Relaxed structures: amorphous Nb39W5Te56 oxide

A learned potential made each cell by melting and quenching, and DFT then relaxed it at 0 K.

A cell of the glass, with its volume free (Nb12O70Te17W2), relaxed in r2SCAN+rVV10:
101
Lattice="11.6807 0 0 0 11.6807 0 0 0 11.6807" pbc="T T T"
O 3.29 11.233 0.003
O 6.598 4.137 0.247
O 7.854 6.394 0.331
O 1.093 2.139 0.569
Te 11.105 9.854 0.554
Te 7.672 8.633 0.882
Te 4.404 10.059 0.923
O 4.457 2.531 0.963
O 3.072 4.734 1.09
O 7.845 10.662 1.091
O 3.224 8.653 1.298
O 8.473 1.652 1.396
Te 0.119 6.292 1.535
Te 6.957 0.585 1.578
O 0.255 4.452 1.78
O 0.418 8.841 1.764
Nb 7.24 4.958 1.862
O 9.181 8.366 1.943
O 6.28 8.451 2.136
O 9.093 4.43 2.165
Nb 0.767 2.589 2.264
O 5.567 5.822 2.262
Te 4.06 3.565 2.508
O 1.744 6.681 2.451
O 6.864 3.403 2.803
O 3.768 10.788 2.884
O 1.493 0.854 3.019
O 10.716 2.244 2.974
Nb 8.888 2.766 3.136
Te 2.174 8.448 3.108
O 2.261 3.368 3.157
O 7.706 6.541 3.348
O 4.263 1.753 3.507
Nb 5.622 7.147 3.689
O 3.81 7.558 3.73
O 8.009 1.11 3.923
Te 3.037 0.403 4.012
Te 9.24 7.465 4.068
O 1.006 7.745 4.641
O 8.64 9.126 4.596
O 8.841 3.598 4.798
O 6.134 8.496 4.937
O 5.714 5.767 5.047
Te 6.747 0.806 5.423
O 8.526 7.026 5.877
O 7.444 10.814 5.912
O 0.959 10.134 5.95
O 10.726 2.118 6.118
O 5.38 3.147 6.428
W 0.958 8.426 6.388
Nb 7.319 8.895 6.354
O 10.985 7.376 6.547
O 2.899 1.527 6.642
O 7.849 1.759 6.568
Nb 9.286 3.075 6.626
O 10.274 4.78 6.937
Te 5.999 5.467 6.923
O 2.561 7.989 6.891
Te 0.411 0.718 7.029
O 7.76 4.838 7.162
O 5.47 0.565 7.254
O 6.477 7.283 7.285
O 10.35 11.533 7.313
W 4.147 2.428 7.531
Nb 9.645 6.388 7.474
O 8.962 9.01 7.595
O 6.13 9.622 7.812
O 3.324 3.86 8.025
O 0.408 8.701 8.329
O 0.367 2.078 8.386
O 9.337 2.705 8.518
O 1.07 11.26 8.501
Te 9.686 10.381 8.684
Te 5.753 11.179 8.789
O 3.819 10.737 8.882
O 11.129 6.33 8.955
O 8.169 11.367 9.04
O 8.649 6.586 9.182
O 4.639 1.823 9.329
O 2.296 6.602 9.422
O 6.875 3.148 9.68
Nb 0.579 7.49 9.724
Te 3.912 8.058 9.669
Nb 2.252 11.047 9.966
O 2.228 1.27 10.119
Nb 0.786 2.462 10.218
O 2.323 8.974 10.239
Te 8.795 2.415 10.267
O 1.452 4.152 10.273
Te 7.525 5.483 10.308
O 4.272 4.18 10.44
O 9.024 4.328 10.659
O 10.67 2.225 10.791
Nb 5.417 2.697 10.851
O 5.019 9.197 10.872
Nb 2.901 5.287 11.036
O 10.968 8.429 10.991
O 4.176 6.771 11.05
O 0.639 10.811 11.194
O 6.372 1.053 11.493
O 1.042 6.399 11.582

A cell of the glass, with its volume free (Nb12O69Te18W), relaxed in r2SCAN+rVV10:
100
Lattice="11.4623 0 0 0 11.4623 0 0 0 11.4623" pbc="T T T"
O 7.237 5.999 0.413
O 9.29 7.317 0.392
Te 2.091 11.062 0.352
O 5.257 7.398 0.521
O 4.813 4.442 0.75
O 7.706 2.983 0.923
O 2.541 1.288 1.02
Nb 3.517 2.987 0.996
O 9.093 0.642 1.119
O 2.511 7.361 1.111
O 4.806 10.543 1.093
Nb 7.153 7.838 1.188
O 2.012 3.983 1.284
Te 10.332 9.109 1.276
O 11.132 2.109 2.101
O 0.065 7.966 2.163
O 8.776 8.743 2.328
Te 0.179 3.917 2.373
O 10.935 10.588 2.427
Te 7.025 2.36 2.617
O 4.317 2.727 2.66
O 6.071 8.412 2.701
Nb 5.005 10.061 2.756
Nb 1.968 7.699 2.897
O 3.098 9.318 2.873
Nb 10.163 0.733 3.114
O 6.776 10.801 3.286
O 8.706 1.964 3.396
O 7.084 4.085 3.365
O 4.251 0.266 3.611
O 10.137 4.499 3.715
O 1.009 5.985 3.707
O 3.35 6.667 3.729
O 1.154 3.304 3.876
Te 9.848 6.207 4.427
O 9.148 11.047 4.421
Te 4.201 1.908 4.517
Te 7.839 9.743 4.501
O 11.363 1.083 4.56
O 1.336 8.652 4.57
Te 2.486 5.191 4.713
O 6.023 2.235 4.765
O 8.116 5.818 4.943
Te 2.332 10.214 4.9
O 4.103 9.399 5.206
Nb 6.794 4.289 5.358
O 5.088 4.748 5.397
Nb 0.208 2.54 5.773
O 6.573 10.417 5.841
O 9.926 3.065 5.932
O 0.918 4.402 6.069
O 4.238 0.602 6.206
O 2.276 6.441 6.216
O 10.538 6.249 6.258
O 2.009 2.031 6.567
O 7.489 2.971 6.637
O 8.995 9.331 6.575
O 5.825 7.886 6.677
O 1.998 10.356 6.761
Te 5.169 9.669 6.881
O 6.954 5.442 7.121
Te 0.699 6.043 7.27
O 10.992 1.642 7.444
O 8.605 0.457 7.483
O 0.597 7.986 7.493
Nb 8.911 2.274 7.602
Te 3.301 1.232 7.718
Te 5.435 6.284 7.758
O 4.436 2.734 7.969
Nb 8.867 10.067 8.169
O 3.417 8.465 8.323
O 9.823 3.969 8.43
Te 1.689 9.172 8.52
O 6.959 9.752 8.535
O 10.683 10.66 8.732
O 5.596 0.587 8.761
Te 0.204 0.726 9.161
O 7.732 2.488 9.285
O 9.482 8.401 9.289
O 6.169 6.935 9.359
Nb 5.702 2.458 9.538
O 5.807 4.366 9.612
O 10.132 1.727 9.735
O 0.903 3.34 9.798
W 10.74 3.962 9.976
O 10.762 5.833 10.145
Te 8.992 6.801 10.066
Te 6.325 10.827 10.138
O 8.196 11.285 10.109
O 1.545 8.004 10.17
O 2.965 10.998 10.203
O 3.685 6.192 10.353
O 4.204 2.438 10.693
Te 3.343 7.937 10.942
Nb 5.539 5.678 11.042
O 0.369 0.089 11.102
O 6.48 1.251 11.096
Nb 8.512 1.644 11.198
O 9.864 3.408 11.431
O 7.301 9.057 11.396

A cell of the glass, with its volume free (Nb12O70Te17W2), relaxed in r2SCAN+rVV10:
101
Lattice="11.5748 0 0 0 11.5748 0 0 0 11.5748" pbc="T T T"
O 4.513 2.998 0.194
O 7.928 6.901 0.169
O 9.586 4.362 0.269
O 1.328 11.556 0.601
Te 7.598 8.694 0.731
Te 3.143 5.534 0.957
O 4.25 10.938 1.026
Te 6.488 5.835 1.248
Nb 4.582 1.378 1.278
Te 10.546 5.736 1.352
O 2.2 4.021 1.612
O 2.02 6.749 1.897
O 9.041 8.931 1.888
O 4.607 5.54 2.149
O 6.408 7.519 2.06
O 3.019 1.39 2.238
Nb 1.196 0.255 2.407
O 9.043 5.819 2.437
O 5.814 0.288 2.595
O 0.348 2.023 2.563
O 5.57 2.774 2.578
O 11.185 7.465 2.553
O 11.099 10.789 2.589
O 11.399 4.652 2.742
Te 4.994 10.176 2.826
O 2.279 10.274 2.889
Te 1.32 3.506 3.259
Nb 10.407 9.199 3.269
O 6.881 9.774 3.647
Nb 1.336 7.219 3.72
O 8.056 2.613 3.787
Te 8.586 0.795 3.995
Nb 6.332 3.539 4.044
O 7.23 5.261 4.19
O 8.815 7.68 4.349
O 2.877 8.057 4.252
O 2.004 5.506 4.38
O 0.365 8.898 4.374
O 1.535 0.412 4.512
O 9.272 10.088 4.541
O 4.249 10.829 4.511
Te 9.055 5.762 4.582
O 4.599 4.214 4.797
Te 2.398 10.31 4.91
O 11.552 6.51 5.164
O 6.113 7.697 5.158
Te 7.596 9.063 5.213
O 7.282 0.355 5.257
O 9.904 1.229 5.316
O 0.191 3.709 5.32
O 6.446 2.8 5.819
Te 4.478 7.142 5.941
W 0.92 5.161 6.084
O 4.244 1.801 6.296
O 8.808 6.172 6.51
Te 4.423 3.735 6.625
O 2.52 4.1 6.581
Nb 6.117 1.008 6.771
Te 1.971 1.455 6.821
O 5.773 10.763 6.906
O 2.67 11.292 6.864
O 2.154 6.619 7.072
O 4.293 8.635 7.06
Te 9.866 1.286 7.277
O 5.31 6.031 7.3
O 0.247 0.756 7.516
O 11.371 5.318 7.478
O 9.551 11.032 7.485
O 7.75 1.38 7.741
Nb 9.87 6.912 7.946
O 11.442 7.859 7.926
O 8.827 8.52 8.146
Te 0.781 10.03 8.317
O 2.703 2.038 8.484
Nb 5.414 9.574 8.484
O 5.572 1.332 8.708
Te 1.77 6.802 8.919
O 9.839 3.444 8.998
O 5.987 7.931 9.129
O 1.955 8.697 9.17
O 7.005 10.55 9.175
O 4.67 4.182 9.281
O 7.218 5.293 9.325
Nb 5.482 5.965 9.3
Nb 9.018 10.1 9.266
O 3.553 6.649 9.465
O 1.674 11.252 9.482
O 9.743 6.115 9.593
O 10.936 9.969 9.568
O 4.266 10.303 9.635
W 7.087 1.121 9.851
O 8.82 0.418 9.978
Nb 3.477 2.86 10.071
Nb 8.849 4.371 10.069
O 7.506 2.829 10.239
O 2.154 3.913 10.477
O 8.821 9.197 10.873
O 3.443 0.955 11.018
Te 2.758 10.715 11.034
O 5.405 6.172 11.291
O 6.269 0.766 11.371

A cell of the glass, with its volume free (Nb12O67Te17W), relaxed in r2SCAN+rVV10:
97
Lattice="11.4903 0 0 0 11.4903 0 0 0 11.4903" pbc="T T T"
O 10.429 8.367 0.02
O 8.402 6.294 0.148
O 4.656 3.706 0.242
Te 9.625 1.031 0.365
Nb 2.629 3.439 0.371
O 6.443 10.353 0.443
O 3.356 8.031 0.893
O 2.667 1.794 1.059
Te 6.355 3.809 1.084
O 11.063 0.096 1.159
O 10.68 5.211 1.574
O 0.933 9.063 1.608
Te 4.27 0.326 1.824
O 8.287 0.263 1.844
O 2.441 4.578 1.789
Te 9.051 7.09 1.769
O 6.019 5.425 1.944
O 7.482 8.19 1.905
Nb 7.453 10.172 2.183
O 2.767 10.776 2.154
O 5.787 2.631 2.454
O 9.977 2.698 2.512
Te 2.536 8.487 2.523
O 9.552 9.656 2.559
Nb 11.24 10.274 2.563
O 5.565 10.644 2.811
O 8.636 5.677 3.023
O 1.587 6.812 2.958
Nb 10.189 4.241 3.271
O 4.017 6.281 3.397
O 4.051 1.107 3.558
Nb 2.278 5.2 3.72
Te 5.814 6.171 3.831
O 0.007 0.221 3.856
O 0.527 4.394 3.915
O 3.482 3.652 4.013
O 0.587 9.167 4.061
O 7.497 10.088 4.143
Te 1.755 1.005 4.199
Nb 5.071 2.692 4.378
O 6.022 4.402 4.57
O 6.505 1.186 4.79
O 9.162 3.944 4.925
Te 6.067 10.872 5.114
O 2.32 10.977 5.106
O 3.028 8.387 5.502
O 2.595 5.658 5.646
Nb 1.357 9.249 5.74
O 5.299 6.745 5.765
O 1.522 1.899 5.927
O 4.352 2.119 6.029
Te 8.404 5.175 6.161
O 0.6 7.609 6.442
O 11.205 10.249 6.441
O 7.338 10.728 6.605
O 10.136 5.644 6.672
Te 3.669 6.866 6.689
Te 8.655 0.621 6.856
O 7.579 3.755 7.107
Te 2.809 2.5 7.284
O 4.794 9.915 7.541
O 1.884 10.046 7.67
O 4.247 5.219 7.888
Nb 11.384 6.638 7.917
O 7.254 1.302 7.988
O 9.722 2.386 7.967
Te 0.19 11.137 8.029
O 3.124 0.851 8.105
O 9.51 11.095 8.197
O 1.07 2.491 8.366
O 8.119 6.014 8.574
O 10.269 7.82 8.714
Nb 3.622 10.503 8.651
O 5.551 3.144 8.913
O 11.219 4.897 8.908
O 1.49 6.916 8.899
Te 7.393 2.964 8.953
Nb 10.987 2.91 9.179
O 5.778 7.323 9.245
O 0.044 10.011 9.533
Nb 4.511 4.757 9.634
O 3.226 8.952 9.805
O 3.078 3.584 9.881
W 7.266 6.738 9.916
O 8.046 8.46 10.07
Nb 9.831 9.231 10.131
O 4.74 11.32 10.069
Te 6.635 11.097 10.209
O 10.854 1.366 10.306
O 6.328 5.151 10.537
O 3.522 6.192 10.531
O 7.051 1.402 10.665
O 9.747 3.828 10.705
Te 2.281 7.602 10.683
O 9.085 10.886 10.946
O 0.781 3.802 11.179
Te 10.938 5.195 11.161

A cell of the glass, with its volume free (Nb12O70Te17W2), relaxed in r2SCAN+rVV10:
101
Lattice="11.6488 0 0 0 11.6488 0 0 0 11.6488" pbc="T T T"
Te 10.871 9.272 0.175
O 2.011 1.08 0.266
Te 4.182 9.36 0.313
Te 9.894 3.216 0.496
O 1.694 3.963 0.527
Te 5.023 2.431 0.637
O 3.183 6.239 0.827
O 5.388 10.597 0.998
O 8.856 1.781 1.078
O 5.205 7.982 1.075
Nb 5.079 5.985 1.246
O 0.077 6.104 1.218
Te 1.064 2.253 1.454
O 4.572 4.059 1.472
W 1.622 5.468 1.652
O 2.886 9.603 1.712
Nb 7.181 9.811 1.759
O 11.542 8.837 1.921
O 10.885 3.452 2.045
O 6.113 1.896 2.071
O 11.524 0.68 2.266
O 8.936 8.87 2.347
O 7.772 11.38 2.288
Nb 7.88 1.878 2.848
O 6.055 6.143 2.814
O 2.012 7.059 2.953
O 8.186 3.589 3.105
O 1.512 4.527 3.157
Nb 2.14 8.805 3.285
O 6.241 9.11 3.261
W 10.33 8.887 3.583
O 9.46 1.099 4.047
O 2.084 0.591 4.052
Te 11.384 0.665 4.136
O 0.54 9.356 4.203
O 10.122 7.381 4.396
O 3.547 8.882 4.446
O 7.143 1.325 4.622
O 0.092 2.507 4.615
Te 10.913 4.282 4.638
Te 7.002 6.04 4.556
O 9.689 10.21 4.599
O 5.691 4.636 4.808
O 4.803 11.212 4.751
O 4.596 2.208 4.9
Nb 5.454 9.507 4.949
O 6.001 7.412 5.292
Nb 3.292 0.772 5.366
O 7.251 10.28 5.476
Nb 8.278 0.131 5.573
O 9.646 3.9 5.921
Te 5.876 3.096 5.958
O 0.552 4.819 5.969
Te 2.469 4.402 6.079
O 2.48 2.137 6.476
O 7.433 5.526 6.632
O 2.972 10.956 6.586
O 9.82 0.396 6.713
O 2.939 6.166 6.823
O 0.573 11.626 6.826
O 5.199 9.28 6.872
O 4.479 3.721 7.086
Te 1.34 9.943 7.138
O 7.323 0.857 7.186
O 11.043 9.325 7.806
Te 11.05 1.3 7.858
Te 8.704 4.92 7.861
O 9.857 6.488 7.887
O 7.536 8.652 7.929
O 4.492 1.06 8.021
O 2.116 4.1 7.964
Te 5.73 7.757 7.952
O 0.958 7.2 8.364
Nb 3.3 2.588 8.484
O 6.857 3.354 8.497
O 3.634 8.023 8.514
Te 2.721 6.399 8.741
O 9.437 2.013 8.826
Nb 10.853 7.827 8.804
Te 4.427 10.92 8.752
O 1.832 10.295 8.935
Te 7.701 1.157 9.031
O 4.836 5.64 9.041
O 1.892 1.647 9.227
O 8.647 11.121 9.241
O 7.651 5.65 9.341
O 11.391 0.253 9.419
O 6.187 11.111 9.446
Nb 7.709 9.482 9.634
O 5.854 8.569 9.717
Nb 6.09 4.516 9.777
O 4.22 3.285 9.91
O 9.342 8.491 9.87
Nb 1.479 0.07 10.33
O 3.536 11.485 10.375
O 0.035 7.998 10.704
O 6.444 3.073 11.236
O 6.157 5.641 11.502
O 0.669 10.452 11.533
O 11.395 2.171 11.583
O 7.602 9.466 11.582

A cell of the glass, with its volume free (Nb12O69Te18W), relaxed in r2SCAN+rVV10:
100
Lattice="11.5046 0 0 0 11.5046 0 0 0 11.5046" pbc="T T T"
O 2.231 5.87 0.124
O 3.952 1.662 0.152
O 7.239 10.295 0.187
Te 10.747 0.21 0.332
O 5.33 4.605 0.327
O 7.841 5.761 0.468
O 10.292 9.857 0.535
W 7.464 0.646 0.67
Te 7.116 4.081 0.802
Nb 8.264 8.91 1.027
O 0.32 7.581 1.16
Nb 2.606 2.496 1.304
O 8.474 1.869 1.481
O 0.083 4.906 1.637
O 6.696 8.081 1.722
O 0.962 10.808 1.667
O 6.05 0.679 1.918
O 4.2 6.452 1.937
O 0.999 1.913 2.096
O 4.576 10.013 2.126
O 3.116 4.039 2.237
O 8.501 10.694 2.202
O 9.402 8.13 2.428
Nb 10.717 6.787 2.485
O 3.361 0.944 2.566
O 6.992 4.277 2.663
Nb 5.031 8.235 2.661
O 9.454 5.208 2.807
Te 2.529 5.903 2.794
Te 10.466 3.51 2.855
Te 4.809 0.019 3.268
Te 1.088 0.197 3.296
O 2.903 8.035 3.337
O 10.622 0.531 3.496
O 0.224 6.966 3.906
Te 9.235 10.74 3.964
O 0.328 3.771 4.147
O 0.69 9.797 4.161
O 5.552 8.5 4.27
Nb 7.911 4.996 4.374
O 7.971 0.421 4.54
O 9.287 3.494 4.512
Te 4.824 4.195 4.511
O 3.313 5.549 4.489
O 6.08 5.676 4.59
O 3.298 10.469 4.596
O 8.727 6.665 4.735
O 3.253 2.325 4.937
Te 2.215 8.979 4.872
O 6.711 3.264 5.19
Te 11.123 3.398 6.088
O 10.987 5.317 6.112
O 4.626 4.188 6.421
O 8.176 5.017 6.428
O 10.171 8.279 6.467
Nb 9.497 6.389 6.566
Te 7.153 0.007 6.744
Te 2.941 2.364 6.735
O 1.455 3.67 6.706
O 9.079 10.893 6.747
O 1.677 0.888 6.763
O 5.428 1.564 6.976
Te 6.496 3.14 7.084
O 7.945 1.739 7.151
O 7.751 8.637 7.502
O 11.5 10.35 7.574
Te 9.773 9.483 7.858
O 10.284 3.803 7.952
Te 2.55 5.741 8.245
O 9.485 6.583 8.428
O 5.021 8.784 8.384
Nb 1.008 0.186 8.458
O 2.423 10.176 8.546
O 6.916 10.99 8.567
O 11.199 1.447 8.732
O 2.601 7.497 8.816
Te 6.759 8.909 9.092
Te 9.623 2.685 9.308
O 1.103 5.179 9.292
O 2.53 1.124 9.384
O 6.95 6.825 9.356
O 3.868 5.137 9.479
Nb 3.46 9.143 9.587
O 8.372 4.282 9.783
Te 4.363 1.074 9.931
O 0.046 8.241 9.855
Nb 8.528 6.15 10.077
O 4.454 10.742 10.314
O 0.366 10.993 10.445
O 10.806 3.243 10.713
O 9.093 0.397 10.904
O 6.609 1.549 10.928
O 10.454 5.858 10.858
O 4.562 7.62 10.876
O 8.722 7.984 11.012
Nb 0.419 4.834 11.113
O 2.411 9.101 11.187
Nb 4.064 5.948 11.275
Nb 0.527 8.959 11.345
O 1.774 3.273 11.403
